Relaxed structures: amorphous SiO2/HfO2 with an oxide layer of 50% Ba and 50% U

Each slab has the added oxide between SiO2 below and HfO2 above. Learned potentials melted, quenched and relaxed it. DFT then relaxed only its middle, for up to 12 steps.

A slab (Ba4Hf24O112Si24U4), relaxed in r2SCAN:
168
Lattice="10.5 0 0 0 10.5 0 0 0 30" pbc="T T F"
O 4.412 6.795 5.294
O 7.144 5.593 5.396
O 6.762 8.245 5.434
O 9.366 8.758 5.443
O 7.743 0.365 5.628
O 1.712 7.989 5.625
O 1.966 5.513 5.83
Si 6.051 6.814 5.809
O 9.973 4.476 5.877
Si 2.872 6.86 6.015
Si 7.913 9.271 6.023
O 7.751 3.126 6.173
Si 8.308 4.665 6.199
O 5.55 1.588 6.304
Si 0.274 8.526 6.262
Si 7.18 1.645 6.503
Si 0.908 4.649 6.736
O 0.64 10.018 6.754
O 3.124 0.401 6.855
O 1.903 3.441 7.259
Si 4.538 0.977 7.422
O 5.881 6.712 7.421
O 10.245 7.582 7.462
O 8.402 5.485 7.596
O 3.268 7.054 7.593
Si 1.796 0.036 7.725
O 7.734 9.245 7.672
O 4.245 4.676 7.797
O 7.498 1.3 8.081
O 0.429 5.288 8.169
Si 4.544 6.226 8.179
Si 9.655 6.299 8.247
Si 3.195 3.532 8.271
O 5.365 10.351 8.272
O 4.045 2.17 8.38
O 1.057 1.199 8.619
Si 6.973 10.341 8.63
O 2.264 9.379 8.77
O 4.766 6.475 9.711
O 2.87 3.933 9.847
O 9.238 6.458 9.806
Si 0.531 1.048 10.133
O 9.424 0.97 10.094
O 7.163 10.284 10.235
Si 1.912 8.935 10.267
O 0.941 7.636 10.508
O 9.173 8.862 10.462
Ba 6.657 5.938 10.888
Si 9.888 7.508 10.892
O 1.097 10.202 10.865
Si 8.653 10.307 10.917
O 3.274 8.543 10.998
O 0.998 2.24 11.072
Si 3.395 4.412 11.339
O 4.956 4.186 11.637
O 2.888 5.928 11.671
Si 3.271 7.39 12.143
O 3.11 1.056 12.286
Si 1.899 2.134 12.41
O 9.435 7.058 12.38
O 9.002 0.039 12.468
O 2.511 3.622 12.537
O 7.151 8.138 12.586
O 5.25 10.066 12.683
O 4.76 7.413 12.807
O 2.214 7.96 13.233
Si 5.739 8.633 13.261
Si 4.145 0.527 13.424
Ba 6.505 3.263 13.561
O 9.348 3.827 13.578
Si 8.321 7.437 13.55
O 0.929 1.752 13.665
O 4.744 1.679 14.328
O 7.715 6.186 14.347
U 9.793 0.427 14.447
O 7.968 1.115 14.509
O 0.704 5.932 14.488
O 3.344 10.044 14.474
O 8.752 8.612 14.597
Si 2.32 8.794 14.601
U 0.209 4.153 14.842
O 5.911 8.761 14.854
O 0.863 9.514 14.872
O 9.919 2.178 15.732
O 2.808 7.851 15.817
O 7.126 3.509 16.111
Hf 7.329 9.271 16.13
O 9.431 5.152 16.216
O 5.501 6.038 16.156
O 1.601 4.214 16.427
Hf 7.489 5.461 16.417
O 9.108 10.338 16.369
Hf 8.061 1.857 16.709
Ba 0.103 7.542 16.743
O 6.601 0.478 16.794
Ba 4.065 0.916 16.848
Hf 4.176 7.012 17.124
O 7.713 7.628 17.146
O 2.023 9.283 17.978
O 5.092 8.576 18.061
O 2.992 2.722 18.417
O 2.819 6.047 18.356
O 0.453 2.619 18.511
U 1.654 4.22 18.546
O 8.408 2.131 18.603
O 7.9 5.514 18.557
O 0.173 5.654 18.706
O 5.487 2.207 18.779
O 5.267 6.022 18.79
Hf 6.899 7.235 19.027
O 10.09 9.366 18.994
O 7.04 9.31 19.489
O 3.4 0.262 19.824
U 1.601 9.34 19.812
Hf 6.992 2.299 20.098
Hf 4.991 9.427 20.077
Hf 9.924 2.233 20.189
Hf 4.096 2.44 20.169
Hf 9.306 5.459 20.179
O 3.315 8.039 20.191
Hf 4.034 6.088 20.291
O 3.1 4.285 20.353
O 8.441 7.312 20.401
Hf 8.784 9.397 20.45
O 8.429 3.717 20.563
O 8.421 0.847 20.728
O 0.438 4.031 20.692
O 0.662 0.62 20.754
O 5.712 0.743 20.823
O 5.677 3.776 20.787
O 5.677 7.526 20.775
O 0.706 7.788 20.757
O 4.502 2.334 22.395
O 9.756 2.333 22.371
O 4.501 5.833 22.394
O 9.755 5.831 22.371
O 4.501 9.332 22.395
O 9.754 9.332 22.371
O 1.784 2.326 22.58
O 7.029 2.335 22.579
O 1.783 5.828 22.578
O 7.028 5.832 22.579
O 1.784 9.328 22.581
O 7.026 9.334 22.581
Hf 0.669 0.577 22.859
Hf 5.914 0.584 22.876
Hf 0.669 4.077 22.856
Hf 5.914 4.083 22.877
Hf 0.669 7.578 22.856
Hf 5.914 7.582 22.877
Hf 3.249 2.326 23.978
Hf 8.506 2.332 23.959
Hf 3.248 5.827 23.976
Hf 8.506 5.831 23.959
Hf 3.249 9.327 23.978
Hf 8.505 9.332 23.959
O 9.797 0.582 24.327
O 9.8 4.079 24.327
O 9.798 7.582 24.326
O 2.101 0.577 24.399
O 4.544 0.581 24.351
O 7.358 0.585 24.394
O 2.101 4.077 24.394
O 4.545 4.081 24.352
O 7.36 4.084 24.395
O 2.101 7.576 24.394
O 4.545 7.578 24.351
O 7.359 7.582 24.393

A slab (Ba4Hf24O112Si24U4), relaxed in r2SCAN:
168
Lattice="10.5 0 0 0 10.5 0 0 0 30" pbc="T T F"
O 4.008 6.889 5.211
O 0.987 2.714 5.349
O 1.86 5.415 5.337
O 1.375 8.033 5.395
O 0.278 0.039 5.542
O 5.607 4.732 5.581
O 6.736 7.254 5.596
O 9.162 8.438 5.749
Si 2.464 6.873 5.808
O 5.872 1.86 5.932
Si 5.41 6.345 5.905
Si 0.933 4.253 5.971
Si 0.179 8.973 6.048
O 9.908 4.815 6.076
Si 1.073 1.298 6.201
O 6.916 9.828 6.195
O 2.594 0.757 6.422
Si 6.163 3.413 6.399
O 7.766 3.491 6.417
Si 7.649 8.38 6.387
Si 6.219 0.589 6.929
Si 8.824 4.387 7.217
O 2.664 7.051 7.428
O 1.383 4.031 7.5
O 5.21 6.527 7.504
O 4.829 0.07 7.625
O 0.377 8.959 7.646
O 0.527 1.597 7.731
Si 3.307 0.58 7.877
O 5.564 3.476 7.899
O 8.032 5.595 7.897
O 7.292 1.156 8.041
O 7.77 8.082 7.997
Si 3.836 6.4 8.355
O 3.392 2.081 8.499
Si 0.557 3.048 8.479
O 9.531 3.603 8.457
O 3.46 4.846 8.477
Si 4.21 3.451 8.763
O 2.446 10.055 8.839
Si 8.293 6.839 8.883
Si 10.227 8.813 9.095
O 9.831 7.234 9.157
O 9.121 9.978 9.258
Si 7.837 0.443 9.427
O 4.038 7.22 9.694
O 1.181 3.154 9.917
O 6.653 10.072 10.114
O 8.307 1.604 10.437
O 4.303 3.475 10.41
O 7.707 6.656 10.361
O 0.686 8.92 10.417
O 7.672 4.088 10.88
U 2.399 9.799 11.005
O 5.548 5.712 11.278
Si 4.397 6.971 11.275
O 4.332 10.468 11.275
O 1.331 1.071 11.392
Si 1.01 2.664 11.44
Si 7.145 5.55 11.386
Si 8.421 2.802 11.489
Si 5.816 9.735 11.457
Si 3.666 4.167 11.735
O 5.562 8.153 11.682
O 3.309 5.755 11.83
O 3.152 8.116 11.794
O 9.988 3.062 11.852
O 2.225 3.455 12.171
O 6.586 10.388 12.725
O 7.646 2.35 12.888
O 7.499 5.546 12.965
O 4.508 3.689 13.051
O 1.824 9.728 13.177
O 9.227 0.241 13.263
Si 7.721 0.778 13.488
O 0.956 2.138 13.97
U 6.125 4.474 14.272
U 0.608 0.23 14.375
O 5.168 6.116 14.618
Ba 2.628 7.15 14.586
O 2.088 4.694 14.818
O 3.162 1.122 14.873
U 2.824 2.994 14.887
O 0.04 8.83 15.02
O 7.355 0.855 15.056
O 4.879 3.474 15.561
O 7.429 4.63 15.668
O 10.059 1.046 15.796
Ba 9.808 3.869 16.387
Hf 8.362 0.283 16.723
O 1.832 2.791 16.684
O 0.463 6.886 16.695
Si 0.29 8.499 16.651
Ba 4.416 10.15 16.745
O 1.641 9.468 16.876
O 3.197 6.985 17.088
O 6.892 9.582 17.222
O 9.585 9.27 17.422
Ba 6.446 6.328 17.593
O 8.219 1.748 17.975
Hf 1.881 6.271 18.253
O 2.948 4.505 18.548
O 2.991 1.039 18.55
O 0.434 4.489 18.597
O 0.384 1.206 18.747
O 5.526 4.263 18.703
O 8.204 4.518 18.733
O 5.131 8.321 18.714
Hf 1.823 2.85 18.839
O 5.773 0.99 18.887
Hf 1.537 10.041 18.937
O 0.853 8.068 18.998
Hf 6.889 2.885 19.142
Hf 6.769 9.432 19.236
O 7.935 7.747 19.377
O 2.887 6.461 20.077
Hf 9.607 4.485 20.161
Hf 4.235 4.602 20.185
Hf 9.662 8.185 20.216
O 3.053 9.71 20.223
O 8.415 10.115 20.157
Hf 4.275 1.058 20.254
Hf 9.575 1.203 20.308
O 3.122 2.788 20.405
Hf 4.153 7.949 20.386
O 8.321 2.758 20.566
O 0.399 2.9 20.683
O 10.292 6.324 20.705
O 0.35 9.949 20.711
O 5.591 2.804 20.785
O 5.406 6.305 20.769
O 5.546 9.791 20.838
O 4.369 1.089 22.414
O 9.62 1.092 22.402
O 4.369 4.588 22.414
O 9.623 4.594 22.399
O 4.366 8.096 22.414
O 9.62 8.103 22.4
O 1.651 1.093 22.605
O 6.897 1.09 22.608
O 1.652 4.59 22.602
O 6.897 4.593 22.6
O 1.649 8.095 22.607
O 6.895 8.093 22.601
Hf 0.537 2.841 22.885
Hf 5.784 2.841 22.894
Hf 0.539 6.342 22.883
Hf 5.783 6.342 22.895
Hf 0.535 9.845 22.887
Hf 5.781 9.842 22.897
Hf 3.121 1.09 24
Hf 8.375 1.091 23.99
Hf 3.12 4.588 23.998
Hf 8.374 4.593 23.985
Hf 3.119 8.091 24
Hf 8.372 8.093 23.986
O 1.973 2.842 24.421
O 4.417 2.837 24.37
O 7.228 2.845 24.416
O 9.668 2.844 24.356
O 1.976 6.339 24.416
O 4.418 6.34 24.37
O 7.229 6.344 24.414
O 9.67 6.345 24.353
O 1.973 9.843 24.421
O 4.417 9.841 24.375
O 7.227 9.84 24.419
O 9.669 9.845 24.363

A slab (Ba4Hf24O112Si24U4), relaxed in r2SCAN:
168
Lattice="10.5 0 0 0 10.5 0 0 0 30" pbc="T T F"
O 7.545 0.778 5.115
O 10.329 0.141 5.231
O 1.851 8.677 5.343
O 4.796 1.503 5.459
O 2.276 0.732 5.609
O 6.737 3.185 5.627
O 2.401 5.958 5.561
Si 8.825 0.057 5.844
O 4.416 7.71 5.844
O 8.548 8.969 5.839
Si 6.364 1.635 5.872
Si 1.202 10.078 5.937
O 6.147 5.694 6.039
Si 2.773 7.508 5.997
O 2.776 3.269 6.119
Si 3.366 1.736 6.226
Si 2.027 4.667 6.529
O 0.393 4.509 6.575
Si 6.69 4.343 6.74
O 9.346 6.672 6.78
Si 5.548 6.995 6.801
Si 8.456 7.984 7.105
O 8.212 4.478 7.282
O 6.854 7.806 7.313
O 8.913 0.657 7.376
Si 9.656 5.201 7.391
O 6.475 1.238 7.455
O 0.888 9.844 7.527
O 2.497 7.604 7.596
O 3.584 1.217 7.742
O 5.593 3.934 7.882
O 2.55 5.073 8.017
O 4.798 6.534 8.161
Si 7.773 1.135 8.438
O 9.142 8.653 8.409
Si 3.217 6.475 8.507
Si 0.05 9.358 8.829
O 10.115 5.268 8.938
O 7.535 2.598 9.171
Si 3.603 0.935 9.312
Si 5.954 3.05 9.265
O 7.495 0.023 9.526
O 3.634 9.792 9.575
O 10.351 0.215 9.741
O 4.903 1.843 9.741
O 1.078 8.516 9.749
O 0.05 2.816 9.889
O 3.198 7.123 10.003
O 2.256 1.425 10.077
Si 10.412 4.39 10.248
Si 0.667 1.421 10.426
Si 2.599 8.642 10.364
Ba 6.257 8.755 10.409
O 5.848 4.132 10.46
O 1.316 4.936 10.843
O 8.106 6.993 10.797
O 9.242 4.567 11.353
O 3.619 4.213 11.854
O 2.7 9.01 11.884
Si 5.235 4.136 11.958
O 0.515 1.341 12.065
Si 2.144 4.706 12.206
U 8.27 6.053 12.427
O 5.887 5.447 12.654
O 5.636 2.788 12.755
O 1.325 3.592 13.086
O 2.224 6.033 13.124
Si 0.247 2.395 13.31
O 7.316 7.449 13.302
O 10.139 6.383 13.402
O 9.188 2.725 13.569
Ba 2.081 10.121 13.983
Si 1.057 6.39 14.202
Si 5.32 2.508 14.348
O 7.711 5.197 14.549
O 4.07 1.533 14.562
O 0.602 1.68 14.731
O 6.722 1.977 15.018
O 5.003 4.004 15.006
U 6.064 5.981 14.967
O 1.236 7.774 15.041
O 8.532 10.414 15.045
O 4.447 6.76 15.275
U 8.736 1.768 15.498
O 1.121 5.359 15.485
O 6.829 8.032 15.986
Ba 2.551 3.045 16.132
O 8.569 3.476 16.627
Ba 4.352 9.052 16.704
Hf 0.653 6.789 16.883
O 9.912 8.479 16.942
U 8.118 9.184 17.047
O 2.848 0.628 17.122
O 6.719 5.516 17.055
O 9.407 5.887 17.106
O 9.533 0.913 17.195
O 6.642 10.484 17.34
Si 8.217 4.891 17.356
O 2.295 7.41 17.793
O 7.676 7.689 18.656
O 1.308 5.149 18.768
O 4.735 7.433 18.912
Hf 2.79 0.76 19.016
O 7.952 4.728 18.965
O 4.647 4.923 18.985
O 1.026 10.099 19.049
O 8.029 1.984 19.124
O 8.407 10.017 19.095
O 4.612 10.073 19.053
O 1.422 2.274 19.22
Hf 3.008 6.193 19.208
Hf 9.922 0.968 19.307
O 4.422 2.096 19.318
Hf 6.355 6.231 19.258
Hf 6.272 0.944 19.404
Hf 0.921 3.928 20.407
O 9.988 7.698 20.384
Hf 8.242 8.611 20.526
Hf 8.152 3.487 20.567
Hf 4.751 3.652 20.559
O 2.766 7.598 20.624
Hf 1.062 8.846 20.606
Hf 4.639 8.753 20.552
O 9.92 2.468 20.664
O 6.407 7.586 20.834
O 6.359 2.416 20.864
O 2.859 4.68 20.929
O 6.371 10.158 20.947
O 6.36 4.946 20.962
O 9.794 4.902 21.03
O 2.883 10.186 20.991
O 9.896 10.225 21.05
O 1.11 3.76 22.664
O 4.612 3.76 22.661
O 8.114 3.762 22.659
O 1.103 9.012 22.656
O 4.613 9.01 22.656
O 8.123 9.012 22.656
O 8.114 1.038 22.847
O 8.111 6.288 22.848
O 1.111 1.039 22.851
O 4.612 1.035 22.852
O 1.109 6.286 22.852
O 4.61 6.285 22.853
Hf 2.858 5.171 23.146
Hf 6.361 5.172 23.143
Hf 9.859 5.169 23.144
Hf 2.859 10.425 23.139
Hf 6.364 10.423 23.138
Hf 9.862 10.42 23.141
Hf 1.111 2.505 24.246
Hf 4.612 2.507 24.243
Hf 8.114 2.505 24.241
Hf 1.108 7.759 24.24
Hf 4.611 7.758 24.24
Hf 8.113 7.758 24.239
O 2.861 3.8 24.619
O 6.363 3.8 24.614
O 9.857 3.797 24.617
O 9.862 9.049 24.619
O 2.857 9.051 24.608
O 6.364 9.05 24.608
O 2.861 1.359 24.667
O 6.363 1.358 24.666
O 9.861 1.355 24.669
O 2.859 6.611 24.668
O 6.361 6.61 24.666
O 9.858 6.606 24.668

A slab (Ba4Hf24O112Si24U4), relaxed in r2SCAN:
168
Lattice="10.5 0 0 0 10.5 0 0 0 30" pbc="T T F"
O 3.939 5.173 5.22
O 6.318 6.711 5.197
O 8.316 8.392 5.376
O 9.181 1.003 5.517
O 1.421 1.264 5.451
O 1.202 4.577 5.516
O 3.978 0.631 5.652
O 8.992 4.563 5.714
O 10.44 6.802 5.723
O 5.67 9.144 5.684
O 0.269 9.429 5.652
O 6.534 1.057 5.876
Si 5.37 5.598 5.889
Si 0.126 0.5 6.035
O 6.305 4.277 6.045
Si 6.825 8.054 5.958
Si 2.709 4.539 6.108
Si 9.786 8.22 6.082
Si 10.389 5.257 6.196
Si 5.329 0.082 6.326
Si 2.78 1.459 6.32
O 3.137 3.019 6.405
Si 7.97 1.132 6.599
Si 7.769 4.099 6.704
O 8.038 2.604 7.234
O 4.993 6.322 7.29
O 2.613 5.385 7.492
O 0.086 0.824 7.647
O 7.034 8.044 7.587
O 9.595 8.329 7.698
O 8.042 10.459 7.711
O 2.591 0.856 7.821
O 10.423 5.112 7.831
O 5.168 0.045 7.949
O 7.86 4.992 8.053
Si 3.793 6.082 8.333
Si 8.206 8.943 8.276
Si 1.27 0.757 8.748
Si 9.235 4.966 8.923
O 3.175 7.462 8.957
O 1.175 9.796 9.46
Si 5.246 0.249 9.553
O 4.282 5.206 9.598
O 0.993 1.811 9.947
O 9.283 3.675 9.88
O 9.538 6.213 9.883
O 8.345 8.606 9.855
O 4.713 1.749 9.97
O 4.12 9.705 10.089
O 6.65 10.469 10.188
Si 3.726 8.184 10.343
Ba 1.945 4.308 10.458
Si 9.106 7.501 10.743
O 6.961 2.742 10.996
O 4.845 7.239 10.963
Si 1.105 9.278 10.983
Si 8.463 3.207 11.236
Si 5.341 2.45 11.327
Si 4.63 5.546 11.349
O 10.443 8.21 11.318
O 2.431 8.446 11.372
Si 0.493 1.634 11.55
O 4.508 3.805 11.525
O 9.365 1.89 11.679
O 0.792 0.072 11.93
O 8.307 7.01 12.02
O 6.123 5.51 12.118
O 3.155 5.755 12.051
O 8.521 4.412 12.308
O 1.311 2.691 12.37
Ba 7.304 10.458 12.504
O 5.25 1.496 12.613
Si 7.582 5.721 12.751
O 6.327 8.16 13.256
Ba 2.079 7.128 13.815
Ba 3.056 1.841 14.174
O 7.66 5.94 14.329
O 4.007 8.584 14.649
O 4.218 5.883 15.001
U 5.845 7.79 14.995
O 1.829 9.852 15.068
O 6.585 10.002 15.451
O 5.033 3.036 15.632
O 9.768 9.664 15.737
O 0.481 1.479 16.048
Si 0.675 10.361 16.075
O 4.066 0.423 16.179
O 10.133 4.61 16.229
O 7.821 7.817 16.264
Hf 5.766 1.382 16.405
O 6.237 5.701 16.433
O 8.001 1.384 16.514
O 2.338 4.363 16.471
U 4.313 4.855 16.648
O 2.172 7.218 16.595
Hf 3.231 9.15 16.553
Hf 9.549 2.708 16.805
U 8.24 5.832 16.755
O 5.133 8.015 16.81
Hf 8.112 9.814 16.786
O 7.923 3.986 17.303
Hf 1.099 5.769 17.352
O 1.324 9.83 17.516
O 9.798 6.683 17.7
O 5.672 1.68 18.279
O 4.518 3.878 18.263
O 4.083 9.38 18.507
O 6.854 9.578 18.496
O 4.33 6.442 18.641
O 9.248 10.078 18.615
O 9.884 2.646 18.677
O 7.222 6.417 18.724
Hf 5.696 7.93 18.922
O 1.715 5.58 19.186
U 0.481 9.739 19.725
O 1.904 0.55 19.897
Hf 5.434 2.761 19.904
O 7.018 4.044 20.141
Hf 3.235 6.184 20.225
O 1.965 8.453 20.197
O 7.228 1.417 20.292
Hf 8.756 2.788 20.267
Hf 3.55 9.916 20.268
Hf 7.872 9.95 20.271
Hf 7.63 5.938 20.604
O 7.094 8.056 20.57
O 9.684 8.47 20.621
O 4.493 1.116 20.741
O 9.309 4.747 20.749
O 4.463 8.034 20.707
O 9.657 0.881 20.758
O 4.313 4.586 20.761
O 0.764 2.831 22.356
O 6.014 2.832 22.358
O 0.764 6.341 22.354
O 6.015 6.337 22.358
O 0.766 9.838 22.355
O 6.015 9.838 22.358
O 3.487 2.841 22.552
O 8.736 2.842 22.552
O 3.487 6.341 22.553
O 8.736 6.341 22.55
O 3.487 9.84 22.551
O 8.738 9.839 22.551
Hf 4.603 1.091 22.841
Hf 9.853 1.091 22.839
Hf 4.601 4.591 22.845
Hf 9.85 4.592 22.841
Hf 4.602 8.092 22.842
Hf 9.853 8.091 22.839
Hf 2.017 2.838 23.941
Hf 7.267 2.838 23.942
Hf 2.016 6.34 23.94
Hf 7.267 6.34 23.943
Hf 2.016 9.839 23.94
Hf 7.268 9.839 23.942
O 0.723 1.09 24.312
O 5.974 1.091 24.314
O 0.724 4.592 24.31
O 5.974 4.59 24.316
O 0.723 8.092 24.312
O 5.974 8.094 24.314
O 3.164 1.09 24.365
O 8.415 1.089 24.365
O 3.164 4.59 24.368
O 8.415 4.591 24.368
O 3.164 8.09 24.366
O 8.416 8.088 24.366

A slab (Ba4Hf24O112Si24U4), relaxed in r2SCAN:
168
Lattice="10.5 0 0 0 10.5 0 0 0 30" pbc="T T F"
O 1.486 5.811 5.079
O 2.027 2.975 5.335
O 1.448 0.438 5.372
O 0.643 8.482 5.435
O 3.98 1.221 5.75
O 9.312 0.175 5.753
O 10.128 4.132 5.831
Si 1.259 4.335 5.792
O 6.756 0.891 5.915
Si 1.515 7.2 5.988
O 5.111 9.277 5.996
Si 0.287 9.986 5.995
Si 2.407 1.551 6.068
O 3.102 7.544 6.201
Si 5.26 0.381 6.321
Si 8.188 0.898 6.728
Si 4.492 8.036 6.879
O 7.865 5.227 7.008
O 8.543 2.497 7.054
Si 9.067 4.085 7.087
O 5.612 6.841 7.075
O 1.867 4.511 7.295
O 0.76 6.857 7.394
O 0.387 9.993 7.618
O 2.063 1.444 7.699
O 5.217 0.581 7.921
Si 6.961 6.324 7.874
O 8.077 10.421 8.073
Si 0.943 5.465 8.215
O 10.018 4.666 8.338
O 7.754 7.709 8.306
O 4.125 8.691 8.336
Si 0.948 0.635 8.619
Si 7.704 9.163 9.044
Si 4.861 9.972 9.029
O 6.569 5.568 9.233
O 10.285 1.551 9.29
O 6.218 9.358 9.553
O 1.26 5.638 9.811
O 1.755 0.142 9.944
O 4.176 10.439 10.322
O 3.281 2.376 10.409
O 8.363 9.486 10.565
Si 2.952 0.84 10.805
Si 9.965 2.096 10.797
O 10.02 3.708 10.768
O 8.561 6.661 10.903
O 4.343 4.984 10.957
Si 0.67 4.792 11.123
O 8.525 1.496 11.302
O 5.633 7.353 11.293
Si 3.518 3.693 11.361
U 6.504 5.762 11.393
Si 7.786 0.09 11.682
O 1.993 4.091 11.723
O 0.466 8.392 11.842
O 0.641 1.662 11.867
O 7.153 4.187 11.997
O 6.224 0.303 12.126
Ba 3.063 7.3 12.21
O 3.287 0.492 12.367
O 0.262 5.751 12.352
U 9.412 7.587 12.448
O 4.222 3.142 12.716
Si 4.795 0.032 13.003
O 8.52 9.963 13.038
O 7.779 6.899 13.26
Si 0.662 2.115 13.462
O 4.681 9.04 13.497
O 10.368 3.48 13.678
O 2.159 2.097 14.113
Si 3.742 2.414 14.055
O 10.47 0.858 14.194
O 2.456 5.381 14.191
O 4.752 1.145 14.255
Si 9.023 0.22 14.416
O 5.044 5.714 14.399
O 10.372 7.205 14.397
Hf 0.539 5.214 14.597
O 7.915 1.152 15.073
Ba 6.966 3.581 15.099
Si 3.768 5.115 15.161
O 4.013 3.439 15.302
Ba 6.155 7.845 15.32
O 9.23 9.655 15.608
O 0.901 3.72 16.066
O 8.536 7.107 16.256
O 8.888 4.468 16.502
O 0.798 6.138 16.457
O 3.412 5.659 16.624
U 10.107 7.904 16.677
O 1.277 8.796 16.927
Si 10.086 3.575 17.081
Hf 8.324 0.505 17.161
Ba 2.087 1.754 17.208
O 9.837 1.959 17.212
O 6.351 5.437 17.192
O 7.035 9.359 17.331
O 6.982 2.003 17.441
Hf 1.972 5.549 18.045
O 9.843 9.883 18.389
O 0.318 4.128 18.478
O 2.972 3.875 18.697
U 7.326 5.472 18.776
O 0.54 7.053 18.793
O 3.038 7.264 18.844
O 8.503 7.306 18.826
O 2.756 10.449 18.839
O 8.428 3.676 19.038
Hf 1.651 8.794 19.104
O 7.749 0.356 19.277
Hf 7.055 8.842 19.254
Hf 6.943 2.252 19.392
O 5.955 7.002 19.427
O 5.897 4.11 19.681
O 5.078 1.716 19.797
O 0.236 1.763 20.189
O 5.314 9.283 20.163
Hf 3.999 3.6 20.328
Hf 3.898 0.247 20.442
Hf 9.568 0.153 20.353
Hf 9.934 3.57 20.431
Hf 4.238 7.32 20.444
Hf 9.794 7.085 20.498
O 0.318 8.959 20.622
O 8.136 5.628 20.738
O 0.262 5.379 20.815
O 3.421 5.493 20.903
O 2.912 8.86 20.917
O 8.251 8.898 20.927
O 2.923 1.988 20.995
O 8.276 2.053 20.985
O 4.186 0.204 22.579
O 9.433 0.213 22.567
O 4.19 3.706 22.576
O 9.434 3.711 22.57
O 4.19 7.198 22.582
O 9.437 7.207 22.571
O 1.659 0.199 22.763
O 6.905 0.214 22.771
O 1.659 3.698 22.765
O 6.907 3.716 22.776
O 1.663 7.197 22.77
O 6.908 7.21 22.774
Hf 2.775 1.95 23.056
Hf 8.021 1.963 23.055
Hf 2.777 5.447 23.06
Hf 8.023 5.462 23.06
Hf 2.776 8.95 23.061
Hf 8.02 8.963 23.054
Hf 0.186 0.201 24.151
Hf 5.437 0.209 24.164
Hf 0.187 3.699 24.154
Hf 5.436 3.709 24.166
Hf 0.188 7.199 24.155
Hf 5.439 7.206 24.169
O 4.143 1.958 24.533
O 9.393 1.959 24.527
O 4.14 5.45 24.541
O 9.391 5.457 24.533
O 4.14 8.956 24.54
O 9.39 8.962 24.525
O 1.335 1.947 24.578
O 6.586 1.96 24.586
O 1.332 5.446 24.578
O 6.585 5.462 24.592
O 1.331 8.949 24.578
O 6.582 8.96 24.583
